Relaxed structures from a DFT study of BBB adsorbed on Mo(321)

They can include metastable forms and reference structures, such as a clean host or a free molecule. Learned potentials proposed many of the starting structures, and made any amorphous part.

A slab (B3Mo66), relaxed in rev-vdW-DF2 with the first 30 atoms held:
69
Lattice="9.9571 0 0 -1.9914 11.1768 0 0 0 22.5" pbc="T T F"
Mo 0 0 6
Mo 7.966 1.863 6
Mo 5.974 3.726 6
Mo 3.983 5.588 6
Mo 1.991 7.451 6
Mo 0 9.314 6
Mo 2.987 0.532 6.841
Mo 0.996 2.395 6.841
Mo 8.961 4.258 6.841
Mo 6.97 6.121 6.841
Mo 4.978 7.983 6.841
Mo 2.987 9.846 6.841
Mo 5.974 1.065 7.683
Mo 3.983 2.927 7.683
Mo 1.991 4.79 7.683
Mo 0 6.653 7.683
Mo 7.966 8.516 7.683
Mo 5.974 10.379 7.683
Mo 8.961 1.597 8.525
Mo 6.97 3.46 8.525
Mo 4.978 5.322 8.525
Mo 2.987 7.185 8.525
Mo 0.996 9.048 8.525
Mo -0.996 10.911 8.525
Mo 3.983 0.266 9.366
Mo 1.991 2.129 9.366
Mo 0 3.992 9.366
Mo 7.966 5.854 9.366
Mo 5.974 7.717 9.366
Mo 3.983 9.58 9.366
Mo 6.976 0.804 10.186
Mo 4.995 2.667 10.218
Mo 3.006 4.512 10.222
Mo 1.018 6.363 10.219
Mo -0.978 8.236 10.212
Mo 6.972 10.118 10.17
Mo 0.036 1.299 11.072
Mo 8.008 3.177 11.079
Mo 6.019 5.043 11.08
Mo 4.029 6.888 11.076
Mo 2.041 8.756 11.053
Mo 0.051 10.626 11.056
Mo 5.031 0.011 11.884
Mo 3.028 1.836 11.91
Mo 1.024 3.65 11.944
Mo -0.972 5.558 11.948
Mo 7.004 7.452 11.938
Mo 4.996 9.314 11.872
Mo 7.986 9.84 12.627
Mo 7.936 0.55 12.719
Mo 5.976 2.434 12.774
Mo 3.99 4.257 12.787
Mo 2.022 6.075 12.783
Mo 0.112 7.922 12.771
Mo 8.923 2.931 13.536
Mo 6.938 4.81 13.5
Mo 4.977 6.656 13.5
Mo 3.003 8.538 13.481
Mo 1.034 10.374 13.5
Mo 0.919 0.962 13.653
Mo 3.949 1.573 14.232
Mo 1.951 3.381 14.241
Mo -0.036 5.274 14.238
Mo 3.945 10.939 14.243
Mo 8.016 7.424 14.313
Mo 5.871 9.123 14.277
B -0.575 9.222 14.46
B 7.009 11.078 14.51
B 7.92 9.762 14.966

A slab (B3Mo66), relaxed in rev-vdW-DF2 with the first 30 atoms held:
69
Lattice="9.9571 0 0 -1.9914 11.1768 0 0 0 22.5" pbc="T T F"
Mo 0 0 6
Mo 7.966 1.863 6
Mo 5.974 3.726 6
Mo 3.983 5.588 6
Mo 1.991 7.451 6
Mo 0 9.314 6
Mo 2.987 0.532 6.841
Mo 0.996 2.395 6.841
Mo 8.961 4.258 6.841
Mo 6.97 6.121 6.841
Mo 4.978 7.983 6.841
Mo 2.987 9.846 6.841
Mo 5.974 1.065 7.683
Mo 3.983 2.927 7.683
Mo 1.991 4.79 7.683
Mo 0 6.653 7.683
Mo 7.966 8.516 7.683
Mo 5.974 10.379 7.683
Mo 8.961 1.597 8.525
Mo 6.97 3.46 8.525
Mo 4.978 5.322 8.525
Mo 2.987 7.185 8.525
Mo 0.996 9.048 8.525
Mo -0.996 10.911 8.525
Mo 3.983 0.266 9.366
Mo 1.991 2.129 9.366
Mo 0 3.992 9.366
Mo 7.966 5.854 9.366
Mo 5.974 7.717 9.366
Mo 3.983 9.58 9.366
Mo 6.96 0.801 10.155
Mo 4.993 2.652 10.213
Mo 3.003 4.519 10.226
Mo 1.015 6.377 10.219
Mo -0.982 8.245 10.232
Mo 6.997 10.089 10.191
Mo 0.063 1.323 11.056
Mo 8.011 3.187 11.074
Mo 6.005 5.036 11.077
Mo 4.025 6.895 11.075
Mo 2.027 8.752 11.081
Mo 0.037 10.629 11.085
Mo 3.056 1.849 11.905
Mo 1.052 3.697 11.909
Mo -0.95 5.551 11.94
Mo 7.015 7.439 11.934
Mo 5.003 9.27 11.898
Mo 3.01 11.143 11.891
Mo 7.94 0.502 12.503
Mo 5.995 2.385 12.771
Mo 4.003 4.278 12.77
Mo 2.009 6.134 12.786
Mo 0.017 7.991 12.78
Mo 8.002 9.877 12.841
Mo 4.943 6.658 13.507
Mo 2.969 8.522 13.501
Mo 1.022 10.402 13.517
Mo 0.985 1.042 13.564
Mo 8.955 2.858 13.627
Mo 6.942 4.85 13.591
Mo 3.98 1.565 14.229
Mo 1.959 3.446 14.206
Mo -0.023 5.321 14.232
Mo 5.977 9.113 14.241
Mo 7.962 7.222 14.258
Mo 4.077 10.902 14.302
B 8.87 0.377 14.446
B 7.491 1.425 14.616
B 6.996 2.997 14.691
